Relaxed point defects in KSrBa6Bi3Te3 (R3)

Each is one defect in a periodic cell, named by the atoms that it adds and removes. Nearby atoms may have rearranged, and its site needn't be the most stable one. Unless it was free, the lattice is the bulk crystal's, which may come from another functional.

One Te vacancy (Ba30Bi15K5Sr5Te14), relaxed in r2SCAN+rVV10:
69
Lattice="7.3802 -12.7829 0 -14.7604 0 0 14.7604 -8.5219 -15.1414" pbc="T T T"
Bi 8.301 -15.497 -14.253
Bi 4.574 -12.213 -14.253
Bi 9.261 -10.641 -14.26
Ba 17.371 -19.792 -14.029
Ba 11.069 -17.95 -14.02
Ba 15.826 -13.393 -14.036
K 0.012 -8.539 -13.832
Te 13.826 -19.72 -12.873
Te 17.515 -16.501 -12.89
Te 12.911 -14.913 -12.884
Ba 6.351 -17.787 -12.493
Sr 7.378 -12.793 -12.473
Ba 12.212 -11.169 -12.495
Ba 3.555 -9.39 -12.483
Bi 0.898 -11.238 -11.241
Bi -2.847 -7.95 -11.247
Bi 1.885 -6.378 -11.218
Ba 10.012 -15.54 -10.998
Ba 3.657 -13.665 -10.987
Ba 8.433 -9.129 -10.995
K 14.738 -17.059 -10.796
Te 6.442 -15.427 -9.876
Te 10.141 -12.249 -9.855
Te 5.514 -10.635 -9.829
Ba 3.541 -17.901 -9.466
Ba 13.727 -13.526 -9.462
Sr -0.071 -8.52 -9.514
Ba 4.813 -6.944 -9.399
Bi 11.935 -16.505 -8.195
Bi 1.88 -14.868 -8.193
Bi 8.289 -6.965 -8.198
Ba 2.606 -11.19 -7.959
Ba -3.709 -9.419 -7.964
Ba 1.026 -4.833 -7.997
K 7.376 -12.785 -7.772
Te -0.922 -11.176 -6.838
Te -1.866 -6.377 -6.838
Ba 4.835 -15.414 -6.431
Ba 10.94 -13.661 -6.43
Ba 6.417 -9.285 -6.406
Sr -7.383 -4.254 -6.413
Bi 8.294 -15.496 -5.179
Bi 4.57 -12.198 -5.174
Bi 9.296 -10.652 -5.157
Ba 1.077 -13.381 -4.944
Ba -4.746 -7.007 -4.933
Ba 3.691 -5.193 -4.948
K 0.113 -8.501 -4.836
Te -8.283 -6.932 -3.776
Te -4.61 -3.721 -3.801
Te -9.215 -2.145 -3.813
Sr 7.382 -12.792 -3.386
Ba -2.5 -11.151 -3.409
Ba -1.019 -5.015 -3.418
Ba 3.629 -9.411 -3.318
Bi 1.904 -6.387 -2.166
Bi 0.927 -11.227 -2.146
Bi -2.791 -7.954 -2.148
Ba 3.682 -13.693 -1.906
Ba -6.293 -9.136 -1.901
Ba 2.643 -2.756 -1.929
K -7.372 -4.258 -1.712
Te -4.595 -12.252 -0.775
Te -0.917 -2.672 -0.783
Te 5.56 -10.673 -0.738
Sr 0.005 -8.518 -0.373
Ba -9.905 -6.892 -0.365
Ba -3.82 -5.136 -0.379
Ba -8.407 -0.742 -0.381
